Relaxed structures from a DFT study of interstitial H in amorphous In-Ga-Zn oxide (In:Ga:Zn = 5:1:3)

They can include metastable forms and reference structures, such as a clean host or a free molecule. Learned potentials proposed many of the starting structures, and made any amorphous part.

A periodic cell (Ga8HIn40O96Zn24, charge +1), relaxed in r2SCAN:
169
Lattice="12.8931 0 0 0 12.8931 0 0 0 12.8931" pbc="T T T"
In 1.059 10.54 0.026
O 3.909 4.037 0.066
In 9.805 8.469 0.075
In 5.702 10.21 0.138
O 11.489 1.374 0.426
In 6.353 6.807 0.361
O 1.442 2.611 0.509
Zn 2.73 5.573 0.52
O 4.727 11.947 0.644
O 8.816 12.57 0.606
Zn 0.213 4.131 0.685
O 4.237 6.871 0.735
O 1.958 12.281 0.813
O 6.157 1.917 1.005
O 8.245 7.241 1.124
O 0.091 9.153 1.093
O 6.969 4.8 1.23
Zn 8.033 1.359 1.339
O 9.391 2.806 1.309
In 9.158 4.995 1.342
In 3.325 2.372 1.366
O 1.022 5.739 1.391
O 7.227 10.16 1.543
Zn 0.866 7.576 1.826
O 4.556 9.553 1.834
O 10.555 6.405 2.032
O 9.952 9.399 2.03
In 8.845 11.284 2.246
In 3.622 11.827 2.336
Ga 4.17 7.815 2.38
In 11.1 1.838 2.478
O 12.163 3.767 2.455
Zn 11.811 9.522 2.583
O 3.837 0.977 2.811
O 2.651 3.671 2.877
O 2.438 7.833 2.939
Zn 5.623 1.577 3.098
O 5.412 6.61 3.095
In 9.097 7.6 3.13
O 7.385 0.887 3.173
O 0.122 1.178 3.24
In 6.628 4.962 3.287
In 12.023 5.746 3.325
O 9.998 12.889 3.251
In 6.194 9.822 3.354
O 8.649 5.305 3.491
O 12.496 7.822 3.471
In 0.872 3.131 3.705
O 2.275 11.202 3.836
O 5.475 3.385 3.936
O 5.199 11.603 3.945
O 11.957 10.739 4.144
Zn 3.735 4.323 4.22
O 8.13 10.854 4.211
Ga 8.688 1.381 4.333
O 7.316 8.185 4.279
O 4.579 8.746 4.308
Zn 2.732 9.37 4.274
O 10.232 2.427 4.351
In 0.493 12.395 4.411
O 0.883 5.316 4.536
Zn 2.065 6.803 4.572
Ga 5.428 7.203 4.971
O 10.068 8.214 4.996
In 9.386 4.215 5.142
In 10.252 11.858 5.108
O 11.17 5.25 5.243
Zn 6.756 12.178 5.197
O 3.781 6.077 5.254
In 12.219 8.717 5.34
O 7.832 2.834 5.443
O 6.526 5.588 5.443
In 3.677 12.079 5.401
O 1.506 8.465 5.513
O 8.488 0.195 5.763
O 1.953 0.268 5.765
O 0.719 2.982 5.822
In 8.302 9.329 5.8
O 11.912 0.009 5.997
O 5.228 0.405 6.064
O 3.717 3.503 6.096
In 5.931 3.569 6.091
Zn 2.379 2.068 6.425
Zn 10.166 6.784 6.406
In 0.141 5.22 6.537
O 3.631 10.347 6.612
In 12.019 2.03 6.693
O 5.71 7.936 6.732
O 6.737 10.673 6.717
O 9.567 10.764 6.775
Ga 3.569 5.213 6.916
O 12.59 10.085 6.89
O 9.017 5.235 7.032
O 12.034 7.132 6.991
Zn 8.232 1.65 7.09
In 7.157 6.435 7.304
In 1.741 9.528 7.271
Ga 5.243 9.659 7.251
O 8.665 7.988 7.434
O 10.104 2.254 7.468
O 1.977 5.703 7.598
Ga 4.966 1.053 7.744
O 5.241 5.09 7.748
Zn 12.702 12.046 7.653
O 6.355 2.349 7.754
Zn 10.934 10.149 7.943
Zn 8.055 11.65 7.941
O 3.222 1.509 8.112
O 12.207 4.021 8.065
O 12.862 1.17 8.468
O 1.438 11.309 8.539
In 10.097 4.108 8.564
O 8.406 0.546 8.764
Zn 11.669 7.305 8.88
O 2.166 8.412 8.939
O 5.013 9.741 9.117
O 11.311 11.746 9.098
O 5.657 0.227 9.206
In 1.939 0.334 9.225
In 10.518 0.783 9.254
O 6.957 6.835 9.356
In 8.727 8.69 9.443
O 10.819 8.952 9.411
O 8.114 4.033 9.56
O 8.052 10.619 9.6
O 10.331 5.889 9.739
In 2.078 6.333 9.69
In 6.891 1.791 9.806
In 5.427 5.126 9.821
In 0.13 3.202 9.938
Zn 5.504 8.098 9.984
Zn 5.333 11.438 9.975
O 10.853 2.712 10.143
O 2.03 4.202 10.073
In 2.365 10.065 10.129
O 12.889 6.568 10.152
O 4.114 6.675 10.223
H 8.183 3.527 10.421
O 3.296 11.967 10.367
O 5.227 3.16 10.535
Zn 11.585 10.543 10.689
O 1.352 1.576 10.827
In 8.402 5.889 10.768
O 0.386 9.543 11.075
O 9.843 0.408 11.207
In 3.132 2.912 11.228
O 8.626 7.877 11.333
Ga 11.325 5.633 11.372
In 8.49 11.691 11.373
O 7.788 2.442 11.594
O 6.523 5.436 11.635
Ga 0.244 7.77 11.616
O 6.418 11.836 11.625
O 12.362 4.184 11.788
O 1.921 7.037 11.915
O 5.672 8.452 11.941
In 9.98 2.498 12.096
Zn 3.626 7.984 12.099
O 2.99 9.868 12.138
O 10.097 10.438 12.057
O 9.682 4.824 12.166
O 12.563 11.96 12.152
Zn 3.3 12.355 12.224
O 11.473 7.276 12.278
O 3.9 1.339 12.363
In 6.106 3.561 12.597
Zn 5.729 0.48 12.711
In 0.587 0.871 12.77
Zn 10.757 12.434 12.778

A periodic cell (Ga8HIn40O96Zn24, charge +1), relaxed in HSE06:
169
Lattice="12.8931 0 0 0 12.8931 0 0 0 12.8931" pbc="T T T"
O 3.92 4.014 0.057
In 9.787 8.471 0.058
In 0.992 10.568 0.066
In 5.754 10.214 0.161
In 6.36 6.815 0.303
O 11.486 1.404 0.424
O 1.415 2.614 0.515
Zn 2.763 5.585 0.46
O 4.704 11.907 0.648
O 8.831 12.554 0.617
Zn 0.21 4.148 0.699
O 4.266 6.864 0.735
O 1.925 12.3 0.821
O 6.191 1.913 0.957
O 8.231 7.255 1.102
O 0.107 9.151 1.135
O 6.957 4.822 1.221
Zn 8.055 1.354 1.326
O 9.393 2.824 1.275
In 9.14 5.001 1.335
O 1.065 5.753 1.322
In 3.283 2.395 1.356
O 7.247 10.174 1.56
O 4.616 9.486 1.816
Zn 0.868 7.555 1.857
O 9.953 9.393 2.018
O 10.532 6.391 2.057
In 8.855 11.282 2.261
In 3.613 11.884 2.341
Ga 4.186 7.785 2.395
In 11.101 1.859 2.469
O 12.166 3.793 2.478
Zn 11.802 9.503 2.606
O 3.867 1.014 2.759
O 2.634 3.645 2.914
O 2.454 7.818 2.949
Zn 5.645 1.628 3.053
In 9.089 7.613 3.111
O 7.391 0.905 3.154
O 5.359 6.564 3.152
O 0.101 1.198 3.263
In 6.629 4.981 3.283
O 10.009 12.876 3.251
In 11.972 5.744 3.377
In 6.191 9.816 3.353
O 8.637 5.296 3.486
O 12.495 7.799 3.497
In 0.851 3.144 3.729
O 2.281 11.207 3.811
O 5.499 3.405 3.941
O 5.176 11.593 3.928
Zn 3.749 4.313 4.226
O 7.343 8.194 4.245
Zn 2.736 9.371 4.246
O 11.974 10.747 4.156
O 8.103 10.857 4.2
Ga 8.677 1.384 4.323
O 10.181 2.454 4.284
O 4.588 8.742 4.313
In 0.503 12.408 4.4
O 0.852 5.325 4.561
Zn 2.048 6.807 4.59
Ga 5.38 7.18 4.999
O 10.083 8.209 4.985
In 9.365 4.215 5.139
In 10.283 11.888 5.109
Zn 6.761 12.159 5.199
O 11.155 5.219 5.269
O 3.753 6.065 5.285
In 12.232 8.718 5.354
In 3.688 12.046 5.407
O 7.833 2.834 5.464
O 6.527 5.591 5.455
O 1.515 8.49 5.516
O 8.504 0.198 5.746
O 1.985 0.263 5.715
O 0.724 2.975 5.836
In 8.321 9.331 5.769
O 11.936 0.02 5.995
O 5.232 0.345 6.096
O 3.737 3.489 6.1
In 5.944 3.579 6.103
Zn 2.402 2.05 6.409
Zn 10.17 6.781 6.398
In 0.144 5.212 6.562
O 3.645 10.338 6.624
In 12.064 2.019 6.747
O 5.708 7.925 6.728
O 6.761 10.651 6.703
O 9.585 10.765 6.734
Ga 3.567 5.185 6.934
O 12.603 10.066 6.904
O 9.025 5.235 7.033
O 12.038 7.115 6.992
Zn 8.255 1.648 7.08
Ga 5.267 9.652 7.248
In 7.169 6.446 7.294
In 1.761 9.532 7.277
O 8.654 8.003 7.419
O 10.139 2.251 7.472
O 1.98 5.677 7.623
O 5.249 5.062 7.738
Zn 12.696 12.039 7.665
Ga 4.974 1.034 7.755
O 6.35 2.335 7.752
Zn 10.93 10.148 7.928
Zn 8.078 11.635 7.93
O 3.226 1.478 8.105
O 12.228 4.01 8.091
O 12.88 1.134 8.48
O 1.437 11.317 8.537
In 10.116 4.102 8.558
O 8.412 0.552 8.747
Zn 11.678 7.3 8.887
O 2.164 8.443 8.959
O 5.089 9.736 9.101
O 11.287 11.749 9.093
O 5.654 0.238 9.239
In 1.942 0.336 9.231
In 10.505 0.779 9.268
O 6.967 6.822 9.338
In 8.713 8.69 9.429
O 10.797 8.941 9.385
O 8.141 4.038 9.543
O 8.103 10.627 9.596
O 10.348 5.872 9.74
In 2.093 6.343 9.701
In 6.903 1.789 9.791
In 5.45 5.103 9.797
In 0.137 3.228 9.981
Zn 5.459 8.071 9.975
Zn 5.308 11.434 9.982
O 10.869 2.697 10.147
O 2.028 4.209 10.124
O 4.128 6.622 10.149
O 0.014 6.582 10.162
In 2.266 10.086 10.159
H 8.19 3.524 10.397
O 3.272 11.949 10.364
O 5.236 3.157 10.535
In 8.41 5.883 10.739
Zn 11.53 10.524 10.676
O 1.35 1.583 10.824
O 0.334 9.558 11.102
O 9.812 0.411 11.206
In 3.153 2.899 11.219
O 8.625 7.864 11.309
Ga 11.311 5.648 11.386
In 8.485 11.685 11.377
O 7.802 2.467 11.551
O 6.536 5.429 11.613
Ga 0.249 7.776 11.619
O 6.421 11.81 11.642
O 12.339 4.199 11.798
O 1.956 7.101 11.881
O 5.635 8.473 11.937
O 10.067 10.422 12.048
In 9.979 2.518 12.084
O 9.67 4.849 12.167
Zn 3.603 8.097 12.213
O 2.898 9.931 12.159
O 12.539 11.985 12.174
Zn 3.274 12.315 12.234
O 11.472 7.289 12.281
O 3.865 1.321 12.366
In 6.123 3.565 12.584
Zn 5.679 0.465 12.718
In 0.577 0.886 12.763
Zn 10.741 12.467 12.78

A periodic cell (Ga8HIn40O96Zn24, charge +1), relaxed in r2SCAN:
169
Lattice="12.8931 0 0 0 12.8931 0 0 0 12.8931" pbc="T T T"
O 3.864 4.079 0.123
In 9.786 8.433 0.074
In 5.642 10.273 0.141
O 11.412 1.396 0.337
In 6.4 6.878 0.318
O 1.456 2.621 0.468
Zn 2.719 5.639 0.549
O 8.829 12.589 0.544
O 4.726 12.047 0.641
Zn 0.246 4.149 0.71
O 4.279 6.931 0.724
O 1.927 12.33 0.768
O 6.011 1.958 1.098
O 0.125 9.196 1.061
O 6.98 4.837 1.237
O 8.24 7.282 1.167
Zn 7.94 1.387 1.302
In 3.336 2.345 1.382
O 9.358 2.783 1.382
In 9.156 4.967 1.378
O 1.011 5.756 1.485
O 7.195 10.23 1.544
Zn 0.905 7.63 1.801
O 4.529 9.623 1.856
O 10.553 6.389 2.019
O 9.95 9.413 2.002
In 8.848 11.308 2.208
In 3.632 11.832 2.333
In 11.08 1.825 2.448
O 12.147 3.74 2.44
Ga 4.196 7.849 2.38
Zn 11.813 9.52 2.53
O 3.802 0.965 2.879
O 2.639 3.639 2.883
O 2.462 7.842 2.936
Zn 5.614 1.557 3.119
O 5.38 6.601 3.124
In 9.116 7.606 3.13
O 9.983 0.03 3.236
O 7.404 0.906 3.17
O 0.102 1.163 3.19
In 6.614 4.974 3.286
In 12.078 5.75 3.271
O 12.501 7.827 3.428
In 6.21 9.852 3.368
O 8.64 5.3 3.498
In 0.856 3.11 3.7
O 2.286 11.196 3.818
O 5.474 3.386 3.949
O 5.239 11.638 3.986
O 11.95 10.708 4.096
Zn 3.72 4.317 4.22
O 8.231 10.844 4.211
Ga 8.722 1.352 4.346
O 7.319 8.193 4.259
O 4.604 8.757 4.3
Zn 2.756 9.375 4.286
In 0.488 12.363 4.338
O 10.353 2.358 4.519
O 0.901 5.295 4.539
Zn 2.07 6.79 4.548
Ga 5.41 7.198 4.989
O 10.076 8.191 4.988
In 9.406 4.216 5.121
In 10.211 11.768 5.056
O 11.188 5.249 5.188
O 3.776 6.074 5.263
In 12.225 8.688 5.308
Zn 6.757 12.172 5.264
O 7.875 2.817 5.425
In 3.67 12.114 5.41
O 6.524 5.58 5.461
O 1.507 8.451 5.488
O 1.92 0.273 5.716
O 8.485 0.177 5.79
O 0.632 2.955 5.81
In 8.307 9.27 5.803
O 11.877 12.812 5.895
O 3.696 3.493 6.088
In 5.936 3.566 6.073
O 5.234 0.299 6.241
Zn 2.317 2.071 6.416
Zn 10.173 6.753 6.402
In 11.855 1.945 6.454
In 0.115 5.182 6.525
O 3.63 10.321 6.544
O 5.714 7.932 6.745
O 6.758 10.624 6.696
O 9.579 10.703 6.777
Ga 3.547 5.194 6.916
O 12.59 10.052 6.862
O 9.051 5.197 7.015
O 12.035 7.114 6.97
Zn 8.249 1.641 7.107
In 1.748 9.527 7.233
Ga 5.231 9.663 7.233
In 7.157 6.391 7.329
O 8.676 7.928 7.435
Zn 12.744 11.993 7.536
O 10.126 2.079 7.629
O 1.954 5.7 7.589
O 6.386 2.358 7.705
O 5.2 5.106 7.782
Ga 4.964 1.102 7.858
Zn 10.952 10.097 7.943
Zn 8.097 11.485 7.941
O 3.188 1.546 8.085
O 12.164 4.052 8.1
O 12.875 1.073 8.268
O 1.491 11.322 8.471
In 10.05 4.031 8.604
O 8.186 0.423 8.764
Zn 11.665 7.243 8.86
O 2.21 8.457 8.906
O 5.01 9.88 9.099
O 11.384 11.688 9.082
In 1.899 0.379 9.187
In 10.995 0.819 9.321
O 6.936 6.871 9.367
O 10.818 8.897 9.408
O 5.551 0.55 9.489
O 8.106 3.944 9.501
In 8.741 8.549 9.485
H 8.733 0.374 9.582
In 2.094 6.426 9.648
O 8.082 10.5 9.616
In 6.893 2.197 9.84
O 10.338 5.84 9.77
In 5.337 5.272 9.858
Zn 5.311 11.619 9.939
In 0.162 3.465 9.979
Zn 5.557 8.249 9.985
O 2.106 4.317 10.081
O 0.044 6.623 10.122
In 2.404 10.115 10.088
O 10.967 2.718 10.252
O 4.098 6.865 10.258
O 3.244 12.044 10.36
O 5.159 3.321 10.571
O 1.263 1.683 10.741
In 8.358 5.676 10.728
Zn 11.579 10.47 10.658
O 9.716 0.372 10.976
O 0.414 9.552 11.056
In 3.093 2.968 11.26
Ga 11.252 5.659 11.438
O 8.652 7.688 11.357
In 8.443 11.573 11.408
Ga 0.256 7.777 11.615
O 6.397 11.814 11.62
O 6.479 5.458 11.657
O 7.627 2.248 11.836
O 12.458 4.358 11.819
O 5.73 8.525 11.937
O 1.914 7.056 11.997
O 10.096 10.399 12.039
In 9.813 2.48 12.064
Zn 3.638 8.009 12.07
O 3.029 9.905 12.101
O 12.535 12.009 12.069
O 9.676 4.753 12.207
Zn 3.301 12.421 12.217
O 3.894 1.397 12.34
O 11.482 7.303 12.284
Zn 5.759 0.567 12.627
In 0.54 0.925 12.703
In 6.023 3.612 12.671
Zn 10.722 12.464 12.669
In 1.063 10.588 12.862

A periodic cell (Ga8HIn40O96Zn24, charge +1), relaxed in HSE06:
169
Lattice="12.8931 0 0 0 12.8931 0 0 0 12.8931" pbc="T T T"
In 9.764 8.441 0.045
O 3.877 4.053 0.133
In 5.689 10.27 0.164
O 11.413 1.421 0.334
In 6.407 6.879 0.281
O 1.432 2.622 0.459
Zn 2.744 5.644 0.523
O 8.839 12.577 0.541
O 4.702 12.004 0.624
Zn 0.239 4.163 0.725
O 4.303 6.932 0.726
O 1.896 12.34 0.76
O 6.061 1.943 1.053
O 8.232 7.298 1.143
O 0.143 9.188 1.085
O 6.969 4.854 1.242
Zn 7.974 1.38 1.3
In 3.286 2.351 1.376
O 9.372 2.798 1.367
In 9.137 4.965 1.384
O 1.052 5.748 1.47
O 7.205 10.25 1.572
Zn 0.909 7.609 1.822
O 4.571 9.593 1.858
O 9.956 9.408 1.977
O 10.53 6.367 2.05
In 8.867 11.304 2.205
In 3.654 11.85 2.337
In 11.08 1.834 2.446
Ga 4.207 7.837 2.385
O 12.144 3.753 2.464
Zn 11.813 9.498 2.54
O 3.841 0.977 2.819
O 2.618 3.592 2.926
O 2.477 7.836 2.944
Zn 5.637 1.608 3.076
In 9.118 7.625 3.106
O 9.995 0.03 3.22
O 7.417 0.934 3.167
O 0.086 1.174 3.21
O 5.345 6.584 3.169
In 6.61 5 3.292
In 12.039 5.743 3.317
O 12.504 7.803 3.449
In 6.213 9.842 3.377
O 8.625 5.281 3.504
In 0.829 3.117 3.725
O 2.306 11.203 3.795
O 5.491 3.408 3.956
O 5.239 11.627 3.984
O 11.968 10.71 4.093
Zn 3.722 4.293 4.232
O 7.36 8.216 4.222
O 8.27 10.854 4.202
Ga 8.723 1.359 4.348
O 4.613 8.757 4.314
Zn 2.759 9.375 4.267
In 0.5 12.365 4.32
O 10.335 2.365 4.502
O 0.872 5.295 4.566
Zn 2.045 6.792 4.556
Ga 5.343 7.175 5.022
O 10.095 8.184 4.974
In 10.222 11.775 5.035
In 9.392 4.212 5.127
O 11.175 5.223 5.211
O 3.74 6.058 5.288
In 12.237 8.687 5.316
Zn 6.769 12.164 5.263
O 7.875 2.819 5.449
In 3.684 12.091 5.419
O 6.506 5.584 5.48
O 1.514 8.468 5.491
O 1.947 0.267 5.671
O 8.499 0.181 5.779
O 0.619 2.943 5.826
In 8.337 9.271 5.774
O 11.89 12.803 5.876
O 3.708 3.48 6.099
In 5.944 3.576 6.084
O 5.236 0.254 6.271
Zn 2.324 2.053 6.41
Zn 10.176 6.749 6.39
In 11.864 1.913 6.457
In 0.11 5.175 6.552
O 3.639 10.317 6.554
O 5.702 7.922 6.744
O 6.782 10.601 6.663
O 9.599 10.7 6.746
Ga 3.538 5.17 6.934
O 12.607 10.035 6.867
O 9.051 5.201 7.016
O 12.036 7.103 6.969
Zn 8.264 1.64 7.107
In 1.766 9.527 7.237
Ga 5.253 9.663 7.222
In 7.16 6.404 7.321
O 8.662 7.939 7.422
Zn 12.736 11.98 7.537
O 10.155 2.085 7.632
O 1.954 5.678 7.62
O 6.371 2.358 7.704
O 5.187 5.098 7.795
Ga 4.969 1.091 7.867
Zn 10.957 10.099 7.931
Zn 8.117 11.473 7.919
O 3.188 1.515 8.08
O 12.179 4.074 8.144
O 12.872 1.048 8.26
O 1.487 11.327 8.47
In 10.068 4.034 8.601
O 8.183 0.423 8.741
Zn 11.671 7.237 8.866
O 2.208 8.48 8.923
O 5.079 9.885 9.076
O 11.373 11.694 9.077
In 1.894 0.381 9.187
In 11.011 0.825 9.329
O 6.931 6.855 9.353
O 10.806 8.889 9.384
H 8.735 0.382 9.549
O 5.562 0.56 9.502
O 8.129 3.942 9.481
In 8.74 8.553 9.467
O 8.118 10.504 9.6
In 2.099 6.438 9.663
In 6.892 2.217 9.832
O 10.342 5.831 9.779
In 5.336 5.278 9.856
Zn 5.293 11.622 9.949
In 0.164 3.498 10.019
Zn 5.539 8.248 9.981
O 2.104 4.329 10.135
O 0.059 6.642 10.128
In 2.315 10.132 10.111
O 10.981 2.711 10.261
O 4.098 6.858 10.256
O 3.224 12.032 10.352
O 5.163 3.334 10.577
Zn 11.538 10.463 10.649
O 1.257 1.688 10.73
In 8.355 5.669 10.704
O 9.71 0.372 10.955
O 0.371 9.561 11.077
In 3.108 2.962 11.262
O 8.65 7.68 11.325
In 8.445 11.587 11.38
Ga 11.225 5.672 11.457
O 6.489 5.452 11.647
Ga 0.251 7.78 11.623
O 6.407 11.797 11.631
O 7.659 2.298 11.799
O 12.431 4.379 11.835
O 5.717 8.54 11.942
O 1.919 7.081 11.99
O 10.06 10.386 12.02
In 9.816 2.51 12.055
Zn 3.629 8.05 12.1
O 2.957 9.923 12.101
O 12.516 12.021 12.084
O 9.656 4.775 12.213
Zn 3.272 12.396 12.217
O 3.865 1.384 12.345
O 11.471 7.315 12.289
Zn 5.719 0.546 12.631
In 0.529 0.932 12.689
In 6.042 3.612 12.67
Zn 10.707 12.499 12.659
In 1.019 10.6 12.887

A periodic cell (Ga8HIn40O96Zn24, charge +1), relaxed in r2SCAN:
169
Lattice="12.8931 0 0 0 12.8931 0 0 0 12.8931" pbc="T T T"
O 3.766 4.131 0.007
In 9.774 8.456 0.043
In 1.065 10.533 0.022
In 5.725 10.272 0.151
In 6.387 6.864 0.321
O 11.578 1.342 0.455
O 1.497 2.582 0.517
Zn 2.687 5.66 0.505
O 8.828 12.523 0.568
Zn 0.27 4.093 0.705
O 4.26 6.929 0.73
O 4.841 12.088 0.672
O 2.013 12.236 0.796
O 0.089 9.116 1.041
Zn 8.047 1.409 1.075
O 8.261 7.247 1.126
O 9.453 2.811 1.202
O 6.963 4.835 1.221
O 5.56 2.191 1.265
In 9.137 4.989 1.337
In 3.396 2.322 1.418
O 0.976 5.747 1.403
O 7.245 10.113 1.551
O 4.532 9.638 1.838
Zn 0.885 7.589 1.851
O 10.55 6.366 2.048
O 9.969 9.381 1.998
In 8.867 11.262 2.21
In 3.67 11.812 2.327
Ga 4.191 7.857 2.377
In 11.112 1.805 2.494
O 12.185 3.72 2.454
Zn 11.818 9.5 2.554
O 7.431 1.089 2.937
O 2.661 3.654 2.876
O 2.458 7.849 2.94
O 3.75 0.902 3.024
O 5.395 6.602 3.101
In 9.113 7.583 3.119
O 0.131 1.137 3.248
Zn 5.585 1.561 3.17
O 9.995 12.888 3.209
In 6.583 4.927 3.27
In 12.054 5.718 3.294
In 6.233 9.816 3.366
O 8.608 5.272 3.47
O 12.503 7.812 3.461
In 0.896 3.08 3.701
O 2.305 11.199 3.841
O 5.456 3.385 4.033
O 5.289 11.605 3.983
O 11.968 10.723 4.113
Ga 8.65 1.383 4.245
O 8.217 10.825 4.197
O 10.216 2.411 4.347
Zn 3.704 4.283 4.262
O 7.341 8.17 4.264
O 4.605 8.74 4.284
Zn 2.764 9.381 4.307
In 0.515 12.364 4.423
O 0.897 5.306 4.525
Zn 2.071 6.801 4.558
Ga 5.418 7.174 4.968
O 10.09 8.182 4.989
In 9.362 4.207 5.113
In 10.248 11.845 5.052
O 11.161 5.233 5.206
O 3.768 6.06 5.267
In 12.235 8.71 5.33
Zn 6.769 12.113 5.265
In 3.695 12.154 5.348
O 7.818 2.81 5.456
O 6.535 5.592 5.452
O 1.519 8.457 5.513
O 8.459 0.189 5.676
O 1.935 0.233 5.835
O 0.702 2.962 5.807
In 8.346 9.28 5.782
O 11.89 -0.001 5.973
O 5.265 0.374 6.149
O 3.681 3.478 6.147
In 5.931 3.605 6.132
Zn 10.178 6.745 6.395
Zn 2.334 2.047 6.489
In 0.119 5.202 6.502
O 3.644 10.368 6.553
In 11.974 2.02 6.653
O 5.707 7.927 6.712
O 6.781 10.622 6.703
O 9.628 10.73 6.738
Ga 3.526 5.201 6.927
O 12.616 10.112 6.855
O 9.013 5.212 7.008
O 12.036 7.12 6.985
Zn 8.188 1.597 7.058
In 1.76 9.562 7.248
Ga 5.24 9.651 7.204
In 7.157 6.432 7.308
O 8.679 7.964 7.446
O 10.068 2.127 7.511
O 1.934 5.692 7.61
Zn 12.714 12.09 7.637
Ga 4.983 1.118 7.777
O 6.358 2.384 7.809
O 5.196 5.11 7.758
Zn 10.993 10.136 7.939
Zn 8.187 11.5 7.902
O 12.126 3.989 7.982
O 3.26 1.509 8.177
O 0.103 1.215 8.371
In 10.02 4.046 8.557
O 1.42 11.304 8.563
O 8.261 0.451 8.731
Zn 11.67 7.258 8.875
O 2.109 8.415 8.918
H 6.766 0.119 8.973
O 5.006 9.737 9.063
O 11.31 11.778 9.084
O 5.795 0.233 9.233
In 1.953 0.319 9.24
In 10.389 0.749 9.254
O 6.923 6.801 9.355
O 10.858 8.934 9.398
In 8.774 8.618 9.477
O 8.148 3.904 9.604
O 8.124 10.564 9.586
O 10.328 5.839 9.72
In 2.03 6.356 9.69
In 0.125 3.125 9.801
In 5.335 5.216 9.837
In 6.954 2.235 9.931
Zn 5.549 8.144 9.984
Zn 5.297 11.381 10.012
O 10.923 2.656 10.084
O 1.927 4.217 10.068
In 2.349 10.053 10.119
O 12.855 6.548 10.214
O 4.058 6.779 10.242
O 3.349 11.951 10.328
O 5.121 3.262 10.519
In 8.364 5.716 10.729
Zn 11.582 10.542 10.683
O 1.298 1.553 10.819
O 0.384 9.545 11.074
O 9.761 0.502 11.218
In 3.014 2.943 11.267
O 8.627 7.734 11.32
Ga 11.331 5.644 11.355
In 8.461 11.703 11.364
O 6.469 5.432 11.646
O 6.4 11.709 11.582
Ga 0.218 7.793 11.678
O 12.245 4.083 11.849
O 1.904 7.075 11.945
O 5.694 8.499 11.933
O 7.153 1.926 12.019
O 10.072 10.414 12.003
In 10.404 2.692 12.132
Zn 3.645 8.005 12.069
O 3.012 9.903 12.118
O 9.688 4.824 12.171
O 12.557 11.952 12.159
Zn 3.386 12.312 12.213
O 3.82 1.329 12.276
O 11.452 7.264 12.299
Zn 5.711 0.701 12.68
In 5.882 3.654 12.7
Zn 10.745 12.474 12.73
In 0.662 0.829 12.785
